Relaxed surfaces of La2TeO6 (P212121)

Miller indices refer to the conventional cell with roughly a = 9.4 Å, b = 5.5 Å, c = 10.4 Å. A slab's termination, or an adsorbate's site, needn't be the most stable one. Unless it was free, the lattice is the bulk crystal's, which may come from another functional.

A (210) slab (24 La, 72 O and 12 Te atoms), relaxed in PBEsol:
108
Lattice="10.3448 0 0 0 14.4956 0 0 0 26.5748" pbc="T T F"
O 7.28 6.675 7.822
O 5.352 12.516 7.904
O 8.105 10.204 8.502
O 4.941 4.118 8.731
O 4.096 0.432 8.751
O 7.51 4.002 8.751
Te 6.282 5.493 8.831
O 4.772 6.708 8.944
O 3.098 11.365 8.916
O 0.021 0.689 8.956
O 2.081 7.545 9.012
La 3.983 8.968 9.074
Te 4.065 13.048 9.13
O 7.676 14.485 9.208
La 6.343 1.938 9.253
La 7.314 12.028 9.321
O 1.017 3.732 9.426
La 2.791 5.132 9.49
La 8.21 8.325 9.508
La 1.99 1.431 9.9
O 0.061 9.326 10.116
O 10.074 6.686 10.235
O 5.83 9.464 10.309
O 2.582 13.449 10.327
Te 9.205 0.289 10.374
La 9.394 4.338 10.408
La 1.123 11.467 10.441
O 9.578 12.855 10.362
O 6.985 5.944 10.512
O 8.412 2.097 10.588
O 5.229 12.87 10.584
Te 1.16 7.864 10.696
O 2.571 9.3 10.892
O 3.003 3.284 11.065
O 5.604 2.231 11.379
O 2.38 6.496 11.374
O 0.353 0.831 11.528
O 7.482 11.092 11.551
O 7.709 8.347 11.989
O 8.112 14.385 11.95
Te 6.313 9.705 12.182
O 3.288 0.987 12.335
Te 4.128 2.764 12.527
O 4.556 4.656 12.642
O 0.108 4.899 12.582
O 0.789 8.187 12.577
O 1.98 11.694 12.624
O 7.918 4.18 12.692
O 5.178 8.27 12.748
O 4.86 10.861 12.694
La 4.061 13.156 12.659
La 6.359 6.15 12.83
La 7.435 1.852 13.058
La 3.051 9.269 13.27
La 8.224 12.474 13.305
La 2.263 5.395 13.517
La 1.187 1.098 13.745
O 0.006 13.473 13.827
O 9.728 2.592 13.933
O 2.745 3.068 13.882
La 9.233 8.588 13.916
O 10.032 10.882 13.881
O 5.28 2.349 13.993
Te 9.3 4.484 14.048
O 7.153 10.049 13.951
O 5.961 13.556 13.998
O 8.46 6.261 14.24
Te 1.141 12.039 14.393
O 2.94 7.358 14.624
O 2.536 13.396 14.586
O 5.525 6.417 15.046
O 2.31 10.652 15.024
O 7.553 0.752 15.201
O 0.432 5.016 15.196
O 8.175 3.964 15.51
O 7.743 12.444 15.683
Te 6.333 13.88 15.879
O 3.239 5.151 15.987
O 0.056 8.874 15.991
O 1.813 1.304 16.063
La 6.295 10.277 16.134
La 4.222 2.91 16.167
Te 4.032 6.958 16.2
O 7.755 8.294 16.248
O 4.405 8.888 16.212
O 4.902 0.562 16.339
O 0.658 12.28 16.266
O 5.234 12.418 16.459
La 7.162 5.817 16.675
La 7.963 2.116 17.085
O 6.19 3.516 17.149
La 3.037 13.419 17.067
La 1.171 5.31 17.322
La 2.142 9.715 17.254
O 2.504 7.258 17.367
Te 9.237 8.695 17.445
La 9.156 12.776 17.501
O 9.945 0.54 17.631
O 5.194 6.559 17.618
O 7.253 14.198 17.563
Te 1.11 1.755 17.744
O 8.271 10.378 17.659
O 10.114 3.13 17.843
O 2.338 3.246 17.823
O 9.268 6.816 17.824
O 2.933 11.539 18.073
O 0.18 9.227 18.671
O 2.108 0.573 18.753

A (012) slab (24 La, 72 O and 12 Te atoms), relaxed in PBEsol:
108
Lattice="9.4334 0 0 0 15.1046 0 0 0 27.1569" pbc="T T F"
O 5.576 13.366 7.762
O 1.255 8.485 8.287
O 3.927 10.624 8.287
La 3.393 13.033 8.54
O 3.493 4.069 8.624
O 1.535 11.4 8.766
O 6.323 4.307 8.937
O 7.662 11.978 8.907
Te 2.412 9.696 9.025
La 4.921 2.313 9.078
O 7.232 8.271 9.063
O 3.685 0.182 9.205
La 4.538 5.985 9.234
O 6.661 0.326 9.253
O 1.174 1.39 9.347
Te 6.653 13.534 9.298
La 6.15 10.044 9.364
O 3.748 8.462 9.7
La 1.443 3.729 9.909
O 8.688 5.582 10.098
O 8.557 3.013 10.21
O 1.796 13.745 10.193
La 9.019 7.854 10.304
O 5.215 12.804 10.332
Te 2.313 0.482 10.541
Te 7.284 4.38 10.621
O 3.213 2.233 10.836
O 2.951 5.559 10.841
O 1.636 9.802 10.773
La 0.192 11.977 10.766
O 7.906 13.724 10.766
O 5.96 5.773 11.012
O 6.086 2.809 11.101
O 8.109 10.144 11.248
La 8.071 0.997 11.254
O 5.615 9.369 11.54
O 0.924 0.755 11.861
O 3.387 15.023 12.103
O 1.166 4.238 12.235
La 3.38 8.947 12.246
O 1.334 7.211 12.27
O 7.636 4.523 12.522
O 7.861 7.89 12.577
O 6.231 0.326 12.73
Te 2.411 5.623 12.679
Te 7.017 9.663 12.824
La 4.96 13.238 12.784
La 4.464 2.152 12.957
O 3.635 11.224 12.975
O 6.591 11.514 13.113
O 1.035 12.274 13.072
O 3.783 6.883 13.24
La 6.144 6.341 13.301
O 3.674 4.339 13.41
O 8.391 1.676 13.747
O 8.499 14.237 13.917
La 1.428 14.778 13.856
O 1.874 9.606 14.044
O 5.752 8.846 14.085
La 9.181 3.863 14.2
O 8.352 9.896 14.182
Te 2.3 11.456 14.333
O 1.514 5.688 14.427
La 0.243 7.881 14.373
Te 7.128 0.392 14.478
O 2.919 1.492 14.634
O 3.144 13.229 14.58
O 5.883 1.777 14.922
La 8.097 12.172 14.911
O 6.05 13.908 14.887
O 8.104 6.096 15.053
O 5.641 5.26 15.295
O 0.899 11.75 15.617
La 3.354 5.018 15.903
O 3.392 10.975 15.909
O 1.243 0.242 16.145
O 1.37 3.206 16.056
O 7.668 0.456 16.316
O 7.929 3.782 16.321
O 3.189 7.395 16.391
La 4.908 9.143 16.39
O 6.352 11.317 16.384
Te 2.567 1.635 16.536
Te 7.03 5.532 16.616
O 0.499 8.315 16.825
O 3.84 3.001 16.947
La 4.302 13.265 16.853
O 6.512 7.375 16.964
O 3.971 0.432 17.058
La 6.16 2.286 17.248
O 8.464 12.657 17.457
O 5.89 4.625 17.81
La 1.434 11.075 17.793
La 9.255 0.03 17.923
O 1.944 5.689 17.904
Te 1.936 7.585 17.859
O 8.402 5.833 17.952
La 0.205 3.701 18.079
Te 7.129 11.423 18.132
O 2.515 12.849 18.094
O 1.606 1.708 18.22
O 2.945 9.141 18.249
O 6.252 9.719 18.391
O 8.209 1.945 18.533
La 8.11 8.086 18.617
O 8.644 10.495 18.87
O 5.972 12.635 18.87
O 0.86 7.753 19.395

A (211) slab (32 La, 96 O and 16 Te atoms), relaxed in PBEsol with the first 60 atoms held:
144
Lattice="11.7175 0 0 -5.1689 13.5427 0 0 0 29.0458" pbc="T T F"
O 0.334 8.162 12.042
O 7.23 0.645 12.076
O 10.092 1.617 12.261
O 0.197 12.166 12.287
Te 11.47 0.221 12.426
La 9.992 4.088 12.418
Te 5.401 0.559 12.646
O -1.789 6.49 12.591
O -2.436 9.034 12.569
O -4.427 12.094 12.564
O 5.04 2.469 12.741
La 1.702 10.232 12.651
O 5.848 9.552 12.913
La 2.466 2.27 12.991
La 1.962 6.23 13.001
O 3.195 8.376 13.007
La -2.151 11.418 12.96
Te 5.024 7.809 13.11
O 4.335 6.02 13.213
Te -1.045 8.039 13.442
O 4.918 12.775 13.357
O 3.66 0.228 13.513
O 6.765 6.952 13.467
La 6.138 4.433 13.595
O 0.497 1.117 13.949
O -0.376 9.815 13.978
O 8.216 3.118 14.05
La 8.463 0.715 14.221
O 1.993 4.191 14.282
O 6.09 0.51 14.438
O 0.338 7.138 14.457
O 2.8 11.143 14.588
O -1.441 4.55 14.789
La 5.374 10.899 14.795
O 5.06 8.225 15.034
O -2.035 7.95 15.115
O -2.251 11.648 15.426
O 4.645 4.131 15.461
O 7.507 5.103 15.645
O 2.781 2.109 15.671
Te 8.886 3.707 15.81
La 7.408 7.574 15.802
O 9.875 2.037 15.948
La 4.287 0.175 16.035
Te 2.816 4.045 16.03
O 7.343 9.976 15.975
O 6.697 12.52 15.953
O 2.456 5.955 16.125
La 0.433 1.361 16.344
O 3.263 13.038 16.297
La -0.118 5.756 16.375
La -0.622 9.716 16.386
O 0.611 11.861 16.391
Te 2.44 11.295 16.494
O 1.751 9.505 16.597
O 7.502 2.718 16.741
Te -3.63 11.525 16.826
O 1.076 3.714 16.897
O 4.181 10.438 16.852
La 3.554 7.919 16.979
O 8.209 3.913 7.896
O -1.657 11.076 7.935
La -1.237 3.65 8.188
O 10.513 1.456 8.52
O 3.37 0.816 8.694
O 3.055 4.79 8.729
O 4.494 10.625 8.705
O 2.573 8.684 8.838
O 2.159 12.291 8.867
O 0.237 5.557 9.002
O -4.151 11.659 9.041
La 0.97 0.59 9.098
O 0.977 3.006 9.155
Te -2.782 10.325 9.215
O 5.82 5.018 9.342
O -1.78 8.71 9.338
Te 2.749 10.551 9.34
La 4.227 6.724 9.368
La -0.344 12.524 9.388
La 4.421 2.699 9.52
O 8.54 5.975 9.566
Te 7.605 4.319 9.652
La 0.329 7.912 9.703
O 6.813 2.552 9.802
Te 1.594 4.595 9.992
O 7.502 9.279 9.952
La 8.818 1.011 10.144
O 0.97 10.272 10.082
O 9.334 3.369 10.216
O 2.222 6.407 10.596
O -1.959 11.252 10.628
O 5.629 13.155 10.678
La 5.848 10.782 10.755
O 4.605 0.73 10.908
O 2.933 3.703 11.099
O 3.414 10.739 11.102
O 5.327 7.652 11.172
La 7.985 7.336 11.323
O 1.135 1.081 11.4
O 0.515 4.561 11.613
O 7.532 4.715 11.611
O 9.673 4.539 17.369
O 5.598 6.581 17.442
O -2.951 13.272 17.426
O -0.452 7.703 17.701
O 3.491 3.949 17.836
La 5.874 4.212 17.752
O -2.269 10.565 17.828
O 5.362 1.098 17.887
O 7.641 8.052 18.131
La 7.96 0.865 18.213
O 2.47 11.771 18.399
O 7.061 11.421 18.486
O 0.431 1.664 18.737
O 2.112 7.704 18.816
O 0.286 5.554 18.997
O 4.896 8.681 18.954
La 4.797 11.046 19.11
O 9.99 0.003 19.247
O 7.351 5.538 19.248
Te 6.29 7.195 19.213
La 1.71 3.668 19.342
Te 0.295 7.493 19.501
Te 5.022 1.186 19.747
O 9.172 2.429 19.65
La 9.598 4.933 19.663
O -0.03 9.415 19.72
O 5.802 2.875 19.831
La -2.775 9.262 19.849
O 3.225 1.798 20.016
La -3.266 12.991 19.966
Te 10.804 1.551 20.078
O 4.828 6.328 20.093
O -0.832 12.97 20.064
O 6.694 0.312 20.203
O -1.47 7.136 20.21
La 1.137 11.339 20.239
O -0.346 3.303 20.633
O 6.986 8.097 20.701
O 3.144 10.314 20.685
La 3.384 7.995 20.812
O -2.926 11.141 20.932
O 1.204 7.253 21.15
O -0.006 0.535 21.313

A (112) slab (24 La, 72 O and 12 Te atoms), relaxed in PBEsol with the first 39 atoms held:
108
Lattice="10.9212 0 0 -5.3754 14.0497 0 0 0 26.1788" pbc="T T F"
O -1.918 5.927 11.259
O -4.241 13.884 11.32
O 2.429 2.486 11.359
O 3.83 7.402 11.944
O 7.191 8.992 11.924
O 3.39 12.399 11.861
O 0.812 13.48 11.898
La 4.892 3.42 11.969
O -0.087 10.673 12.029
Te 2.651 0.689 12.132
O 2.447 9.995 12.102
Te 1.576 11.726 12.065
O 7.173 2.748 12.344
O 0.66 6.055 12.334
La 10.049 0.231 12.636
O 5.712 5.513 12.785
La 4.728 9.679 12.803
La 0.966 8.351 12.929
O 9.707 2.732 13.025
O 4.123 1.495 13.101
La 1.037 3.769 13.074
O 3.21 4.806 13.142
La 7.719 6.858 13.069
La -2.338 10.809 13.057
O -2.359 13.205 13.273
O 1.339 1.318 13.464
Te 4.196 6.394 13.567
O -1.359 8.463 13.6
O 1.399 11.965 13.96
La 5.882 0.217 14.136
Te 8.044 2.858 14.072
O 8.221 4.766 14.15
O 5.508 7.775 14.082
O 6.41 10.964 14.085
O 8.206 0.895 14.19
O 2.724 7.428 14.289
O 6.23 2.71 14.759
O 3.907 10.668 14.82
O 5.202 13.319 14.859
O 3.762 2.407 8.179
O 8.887 2.367 8.265
O 6.625 10.728 8.548
O 0.568 1.492 8.561
Te 5.328 3.492 8.556
O 5.231 13.12 8.56
O 2.737 13.739 8.576
Te 9.713 0.759 8.736
O -1.035 12.294 8.722
O -0.888 5.895 8.833
La 7.907 6.591 8.897
O 3.144 9.244 8.906
La 1.882 3.31 9.224
La -3.31 12.904 9.222
O -2.402 8.795 9.335
La 3.729 11.348 9.339
O 6.934 4.685 9.432
O 6.011 8.004 9.591
La 0.422 13.87 9.553
O 4.203 4.562 9.7
O 1.704 5.779 9.676
La 3.586 7.298 9.666
La -0.534 10.244 9.668
O 5.936 2.267 9.898
Te 6.935 9.65 10.062
O 1.42 11.651 10.098
La 8.605 3.382 10.524
Te -0.017 6.038 10.528
O 3.643 0.158 10.601
O 9.475 1.1 10.571
O 0.177 7.961 10.573
O 0.011 4.062 10.72
O -2.683 11.04 10.653
O 5.405 10.574 10.808
O 0.846 4.345 15.323
O 0.618 9.105 15.346
O 4.395 5.756 15.412
O -1.872 10.342 15.373
La 2.07 0.284 15.473
O 8.036 7.447 15.487
Te -1.22 8.52 15.603
Te 5.455 11.463 15.699
O -1.041 13.599 15.761
O 8.777 2.818 15.85
O -0.4 6.79 15.864
O 2.827 2.463 16.203
La 1.987 10.955 16.182
La 9.21 0.458 16.404
La 1.982 6.791 16.42
La 8.921 5.12 16.503
La 5.848 7.533 16.492
O -3.963 12.38 16.545
O 1.575 13.608 16.503
La 5.022 3.713 16.594
O 6.101 9.944 16.681
O 0.432 1.657 16.774
Te 1.275 3.406 16.886
O 4.124 12.147 16.939
O 6.641 5.279 17.097
O 2.596 8.846 17.333
O 3.778 8.025 17.351
O -1.494 8.852 17.448
Te -0.175 13.661 17.441
La -2.341 11.047 17.544
O 2.57 4.641 17.56
O 0.137 11.769 17.646
O 5.451 1.432 17.768
O -0.164 4.147 17.832
O -1.799 13.359 18.328

A (101) slab (16 La, 48 O and 8 Te atoms), relaxed in PBEsol:
72
Lattice="5.503 0 0 0 14.0002 0 0 0 29.2705" pbc="T T F"
O 3.335 9.777 7.741
O 2.812 7.114 8.411
O 2.465 3.097 8.584
O 5.389 6.944 8.606
La 1.658 11.411 8.649
Te 4.2 8.412 8.658
O 2.81 13.586 8.847
La 3.694 4.816 8.953
O 0.257 9.518 9.102
O 5.48 12.87 9.119
La 1.473 1.414 9.612
Te 4.034 13.287 10.328
O 4.699 1.103 10.389
La 1.412 7.632 10.431
O 3.149 11.516 10.358
O 3.699 8.48 10.479
O 2.204 5.342 10.588
O 5.126 4.017 10.696
O 2.643 0.02 11.531
O 1.699 2.715 11.641
O 5.1 12.52 11.754
Te 1.065 4.528 11.904
O 1.018 9.398 12.047
La 4.29 10.224 12.012
O 0.332 6.301 12.093
La 3.959 2.404 12.346
O 2.504 4.688 13.226
O 3.049 8.301 13.256
O 5.436 4.05 13.418
La 1.275 13.001 13.355
O 5.101 0.741 13.594
O 2.74 10.996 13.637
La 4.251 6.369 13.913
Te 1.598 9.401 13.908
O 0.179 10.743 14.14
O 0.427 8.03 14.556
O 3.179 2.148 14.715
O 2.931 13.436 15.131
Te 4.349 0.777 15.362
La 1.499 3.809 15.358
O 5.492 13.182 15.634
O 2.35 9.437 15.677
O 2.684 6.128 15.852
La 4.027 11.178 15.915
O 0.297 1.877 16.014
O 5.255 5.491 16.044
La 1.208 7.775 16.925
O 3.769 0.78 17.223
O 3.083 3.877 17.178
La 1.538 13.954 17.259
Te 3.817 5.65 17.367
O 2.349 11.659 17.516
O 4.45 7.464 17.629
O 5.394 10.158 17.739
O 2.375 6.162 18.575
O 4.955 4.836 18.683
O 0.948 1.698 18.791
La 4.163 2.546 18.84
O 1.948 9.075 18.881
Te 1.282 10.892 18.943
O 0.398 12.662 18.913
La 4.225 8.764 19.658
O 3.009 0.66 20.169
O 2.729 11.308 20.152
La 0.942 5.362 20.317
O 0.058 10.593 20.424
Te 1.448 1.766 20.613
La 4.41 12.768 20.622
O 2.637 3.234 20.665
O 5.216 7.081 20.687
O 0.06 3.064 20.86
O 0.583 0.401 21.53

A (102) slab (24 La, 72 O and 12 Te atoms), relaxed in PBEsol:
108
Lattice="5.503 0 0 0 21.5168 0 0 0 30.4536" pbc="T T F"
O 5.281 3.04 8.027
La 4.463 1.246 8.755
O 5.107 6.126 8.98
O 1.03 0.315 9.116
O 2.585 11.718 9.331
La 1.019 4.225 9.373
La 1.155 13.536 9.711
O 3.029 7.817 9.786
La 1.451 9.412 9.783
O 5.279 11.106 9.817
O 0.534 18.679 9.835
O 5.331 15.836 9.93
O 2.744 2.391 10.013
O 2.293 15.719 9.957
O 4.505 13.513 10.396
Te 4.264 6.613 10.576
Te 1.085 17.102 10.567
O 3.249 21.281 10.591
Te 1.679 0.909 10.782
O 0.165 2.232 10.758
O 2.879 5.231 10.766
Te 3.806 11.782 10.852
O 0.152 7.967 11.026
O 5.439 5.173 11.398
O 2.875 10.207 11.455
O 2.368 12.995 11.702
O 2.569 17.651 11.705
La 4.373 19.645 11.746
La 3.863 15.413 11.756
O 0.618 21.192 11.848
La 3.939 3.341 12.131
O 0.031 17.214 12.18
O 3.727 7.088 12.413
O 4.87 11.541 12.446
O 2.341 1.551 12.479
La 1.487 6.452 12.7
La 4.249 9.265 13.238
O 5.139 14.244 13.409
O 2.326 4.292 13.618
O 1.005 8.652 13.622
O 2.84 19.921 13.69
La 1.174 12.407 13.821
O 3.164 15.902 14.049
La 1.28 0.251 14.15
La 1.544 17.686 14.131
O 5.385 19.467 14.102
O 5.22 3.098 14.219
O 2.735 10.619 14.612
O 0.46 5.721 14.738
O 4.533 0.301 14.92
Te 1.188 3.982 15.123
O 3.029 7.924 15.074
Te 4.35 14.799 15.079
O 0.163 10.549 15.223
O 2.915 13.455 15.231
Te 3.94 20.022 15.33
Te 1.599 9.205 15.374
O 0.278 16.079 15.38
O 1.782 2.186 15.534
O 3.211 18.283 15.715
O 5.487 13.385 15.841
O 2.468 20.905 16.234
La 4.032 2.236 16.304
La 4.296 6.318 16.322
O 2.633 4.536 16.351
O 0.413 8.102 16.404
La 3.925 11.597 16.632
O 0.088 4.083 16.763
O 3.757 15.351 16.832
O 5.077 19.712 16.835
O 2.388 9.76 17.044
La 1.498 14.738 17.215
La 4.238 17.551 17.754
O 5.092 0.936 17.974
O 2.118 12.463 18.008
O 0.976 16.915 18.041
O 2.782 6.79 18.274
La 1.187 20.662 18.323
O 3.369 2.812 18.606
La 1.622 4.359 18.707
O 5.32 6.352 18.748
La 1.112 8.591 18.697
O 5.119 11.009 18.751
O 0.123 13.797 18.998
O 2.688 18.83 19.056
O 2.903 16.037 19.427
Te 1.054 12.222 19.602
O 2.917 0.255 19.696
Te 4.43 1.578 19.672
O 0.128 18.773 19.688
O 0.498 2.722 19.863
Te 3.836 6.901 19.887
Te 1.513 17.39 19.878
O 1.754 10.491 20.058
O 5.496 0.095 20.441
O 2.579 8.167 20.523
O 5.045 8.284 20.496
O 3.286 5.325 20.619
O 2.527 12.898 20.637
La 3.906 10.468 20.742
La 4.202 14.591 20.671
O 0.278 16.186 20.668
O 5.337 12.286 21.123
La 3.77 19.779 21.08
O 3.781 2.172 21.338
O 2.355 17.878 21.473
La 1.712 1.241 21.699
O 2.53 20.964 22.426

A (211) slab (32 La, 96 O and 16 Te atoms), relaxed in PBEsol with the first 60 atoms held:
144
Lattice="11.7175 0 0 -5.1689 13.5427 0 0 0 29.1569" pbc="T T F"
O 7.23 0.645 12.207
O 0.334 8.162 12.173
O 10.092 1.617 12.392
O 0.197 12.166 12.418
La 9.992 4.088 12.549
Te 11.47 0.221 12.557
O -1.789 6.49 12.722
O -2.436 9.034 12.7
O -4.427 12.094 12.695
Te 5.401 0.559 12.777
La 1.702 10.232 12.782
O 5.04 2.469 12.872
O 5.848 9.552 13.044
La 2.466 2.27 13.122
La 1.962 6.23 13.132
O 3.195 8.376 13.138
La -2.151 11.418 13.091
Te 5.024 7.809 13.241
O 4.335 6.02 13.344
O 4.918 12.775 13.488
O 3.66 0.228 13.644
O 6.765 6.952 13.598
Te -1.045 8.039 13.573
La 6.138 4.433 13.726
O 0.497 1.117 14.08
O -0.376 9.815 14.109
O 8.216 3.118 14.181
La 8.463 0.715 14.352
O 1.993 4.191 14.413
O 6.09 0.51 14.569
O 0.338 7.138 14.588
O 2.8 11.143 14.719
O -1.441 4.55 14.92
La 5.374 10.899 14.926
O -2.035 7.95 15.246
O 5.06 8.225 15.165
O 4.645 4.131 15.592
O -2.251 11.648 15.557
O 2.781 2.109 15.802
O 7.507 5.103 15.776
Te 8.886 3.707 15.941
La 7.408 7.574 15.933
O 9.875 2.037 16.079
O 7.343 9.976 16.106
O 6.697 12.52 16.084
La 4.287 0.175 16.166
Te 2.816 4.045 16.161
O 2.456 5.955 16.256
O 3.263 13.038 16.428
La 0.433 1.361 16.475
La -0.118 5.756 16.506
La -0.622 9.716 16.517
O 0.611 11.861 16.522
Te 2.44 11.295 16.625
O 1.751 9.505 16.728
O 7.502 2.718 16.872
O 1.076 3.714 17.028
O 4.181 10.438 16.983
Te -3.63 11.525 16.957
La 3.554 7.919 17.11
O 8.209 3.931 8.035
O -1.631 11.072 8.073
O 4.492 0.884 8.189
La -1.236 3.664 8.296
O 10.473 1.444 8.636
O 3.169 0.744 8.782
O 4.545 10.54 8.85
O 3.063 4.771 8.866
O 2.582 8.653 8.97
O 2.261 12.27 9.033
O 0.247 5.55 9.125
La 0.834 0.576 9.238
O -4.152 11.662 9.168
O 0.929 3 9.285
Te -2.767 10.341 9.349
O 5.829 4.995 9.51
La 4.221 6.722 9.504
O -1.763 8.72 9.489
Te 2.798 10.512 9.483
La -0.246 12.48 9.533
La 4.532 2.743 9.656
O 8.544 6.012 9.683
Te 7.644 4.346 9.799
La 0.329 7.899 9.833
O 6.882 2.577 10.001
Te 1.595 4.573 10.122
O 7.517 9.281 10.074
O 1.005 10.264 10.209
La 8.793 1.02 10.281
O 9.376 3.401 10.336
O 2.229 6.391 10.727
O -1.964 11.259 10.772
O 5.616 13.153 10.806
La 5.873 10.765 10.895
O 4.615 0.732 11.025
O 2.92 3.669 11.222
O 3.446 10.691 11.248
O 5.329 7.654 11.303
O 1.121 1.083 11.528
La 7.992 7.353 11.46
O 0.517 4.562 11.745
O 7.573 4.742 11.754
O 9.677 4.565 17.481
O -2.958 13.303 17.51
O 5.607 6.588 17.567
O -0.45 7.732 17.821
La 5.875 4.206 17.885
O 5.402 1.168 17.989
O 3.48 3.935 17.968
O -2.256 10.631 17.998
O 7.651 8.071 18.269
La 8.031 0.86 18.354
O 2.464 11.767 18.528
O 7.068 11.443 18.604
O 2.119 7.763 18.949
O 0.435 1.544 19.083
O 0.318 5.605 19.085
O 4.904 8.679 19.084
La 4.791 11.066 19.236
Te 6.295 7.196 19.341
O 7.35 5.548 19.374
La 1.657 3.666 19.486
O 4.788 13.471 19.478
O 9.233 2.486 19.627
Te 0.303 7.527 19.621
Te 5.052 1.207 19.847
La 9.634 4.952 19.777
O -0.04 9.448 19.844
La -3.144 12.972 19.938
O 5.777 2.913 19.978
La -2.79 9.269 19.994
O -0.777 12.938 19.982
O 3.249 1.744 20.212
O 4.831 6.333 20.224
O -1.458 7.174 20.335
O 6.697 0.352 20.378
Te 10.713 1.582 20.404
La 1.159 11.342 20.366
O -0.344 3.463 20.719
O 6.992 8.101 20.834
O 3.16 10.329 20.833
La 3.398 8.004 20.939
O -3.009 11.188 21.06
O 1.208 7.288 21.274

A (112) slab (24 La, 72 O and 12 Te atoms), relaxed in PBEsol with the first 36 atoms held:
108
Lattice="10.9212 0 0 -5.3754 14.0497 0 0 0 25.6699" pbc="T T F"
O 0.854 9.143 11.32
O 3.907 3.051 11.381
O 5.202 5.702 11.42
O 0.617 1.565 11.922
O 8.96 2.647 11.959
La 7.665 6.637 12.03
O 6.603 10.618 12.005
O -0.958 12.208 11.985
Te 9.724 0.893 12.126
O 2.686 13.889 12.09
Te 5.424 3.905 12.193
O 5.22 13.212 12.163
O -0.975 5.965 12.405
O 3.433 9.271 12.395
La 1.901 3.447 12.697
O -2.436 8.729 12.846
La -3.42 12.895 12.864
La 3.738 11.567 12.99
O 1.559 5.949 13.086
La 3.809 6.985 13.135
La -0.429 10.075 13.13
La 0.435 14.025 13.118
O 6.896 4.711 13.162
O 5.982 8.022 13.203
O 5.79 2.372 13.334
O 4.112 4.534 13.525
Te 6.969 9.61 13.628
O 1.414 11.679 13.661
O 9.547 1.132 14.021
O 3.638 0.13 14.146
Te -0.104 6.074 14.133
O -2.641 10.991 14.143
La 8.654 3.433 14.196
O 0.073 7.982 14.211
O 0.058 4.112 14.251
O 5.497 10.645 14.35
O -2.276 8.474 7.584
O 6.639 6.413 7.878
O 4.7 13.198 8.265
O 0.766 5.627 8.398
O 3.368 4.751 8.625
O -1.503 13.913 8.584
O 2.46 2.301 8.679
O -0.016 2.943 8.665
O 7.149 1.468 8.791
Te 1.594 4.006 8.822
Te 8.103 7.157 8.781
La -0.384 9.736 8.808
O 1.792 9.083 8.915
O 5.595 12.302 8.957
La 0.858 0.54 9.29
La 4.855 1.989 9.299
La 4.643 6.605 9.285
O 0.354 11.929 9.358
La 8.57 3.042 9.608
O -2.154 11.16 9.62
La 2.391 13.391 9.596
O 8.526 5.531 9.68
O 4.428 9.031 9.697
La 6.412 10.385 9.764
O -1.353 7.87 9.916
O 6.88 7.924 10.029
Te -1.204 12.813 10.095
O 9.576 0.868 10.193
O 6.415 3.411 10.641
Te 2.708 9.283 10.587
O 2.93 11.191 10.645
O 5.433 0.172 10.704
O 1.365 4.33 10.658
La 0.536 6.613 10.671
O -2.867 13.604 10.742
O 2.824 7.289 10.772
O -1.936 5.927 14.768
O 2.509 2.515 14.962
O -4.166 13.824 14.989
O 3.715 7.447 15.393
O 0.927 13.489 15.396
La 4.885 3.507 15.514
O 7.147 8.956 15.455
O -0.079 10.627 15.535
O 3.437 12.325 15.474
Te 1.588 11.657 15.644
Te 2.748 0.636 15.81
O 0.652 6.04 15.896
O 2.436 9.955 15.87
La 10.092 0.21 16.18
O 7.12 2.936 16.152
O 5.633 5.589 16.413
O 9.847 2.697 16.538
La 1.143 3.711 16.473
La 4.874 9.886 16.509
O 4.313 1.542 16.626
La 0.746 8.361 16.573
La -2.429 10.795 16.6
La 7.851 6.936 16.671
O -1.972 13.184 16.788
O 3.234 4.818 16.904
O 1.42 1.343 17.038
Te 4.077 6.575 17.004
O -1.477 8.541 17.173
O 6.42 11.09 17.33
La 5.98 0.109 17.508
O 1.299 11.976 17.494
O 8.181 0.843 17.558
O 8.571 4.908 17.552
Te 8.301 3.003 17.67
O 5.365 7.795 17.701
O 2.617 7.329 17.899

A (100) slab (16 La, 48 O and 8 Te atoms), relaxed in PBEsol:
72
Lattice="5.503 0 0 0 10.3448 0 0 0 33.9025" pbc="T T F"
La 4.247 4.015 8.166
O 0.946 7.5 8.409
O 3.439 10.33 8.429
O 3.145 5.982 8.607
O 5.325 2.09 8.904
La 4.314 8.262 8.951
O 2.806 2.626 9.119
O 0.539 4.832 9.22
Te 3.912 1.132 9.845
Te 1.603 6.365 9.775
O 5.027 10.008 10.459
O 2.726 7.721 10.661
La 1.218 2.986 10.842
O 0.143 7.096 10.892
O 2.414 0.743 11.035
O 2.317 5.158 11.091
O 4.468 2.332 11.308
La 1.2 9.238 11.933
La 3.937 6.314 12.536
O 1.726 2.78 13.198
O 5.1 0.053 13.342
O 5.199 4.411 13.296
O 2.913 8.41 13.538
La 3.974 2.142 13.617
O 5.473 7.842 13.778
O 2.29 5.495 14.066
Te 1.137 4.039 14.55
Te 4.339 9.209 14.639
O 3.173 0.317 15.099
O 5.502 2.679 15.413
O 2.569 3.246 15.644
La 1.507 7.31 15.575
O 0.4 5.219 15.874
O 0.268 9.559 15.91
O 3.739 7.956 15.989
La 1.527 1.133 16.649
La 4.279 4.04 17.253
O 0.987 7.562 17.913
O 3.019 5.958 17.993
O 3.151 10.299 18.029
O 5.321 1.926 18.258
La 4.258 8.207 18.328
O 2.75 2.494 18.489
O 0.421 4.856 18.804
Te 1.587 6.308 19.264
Te 3.889 1.134 19.353
O 5.041 10.022 19.837
O 2.722 7.675 20.124
La 1.223 3.03 20.286
O 0.161 7.107 20.365
O 2.447 0.761 20.606
O 2.349 5.12 20.561
O 4.478 2.393 20.704
La 1.185 9.203 21.366
La 3.952 6.279 21.969
O 1.717 2.841 22.595
O 5.069 0.015 22.812
O 5.165 4.43 22.868
O 2.894 8.422 23.011
La 3.97 2.186 23.06
O 5.478 7.797 23.241
O 2.275 5.51 23.444
Te 1.16 4.04 24.057
Te 4.354 9.153 24.128
O 3.291 0.34 24.682
O 0.055 2.547 24.784
O 2.573 3.082 24.999
La 1.562 7.255 24.951
O 0.394 9.535 25.296
O 0.688 5.187 25.474
O 3.698 8.017 25.494
La 1.495 1.157 25.736
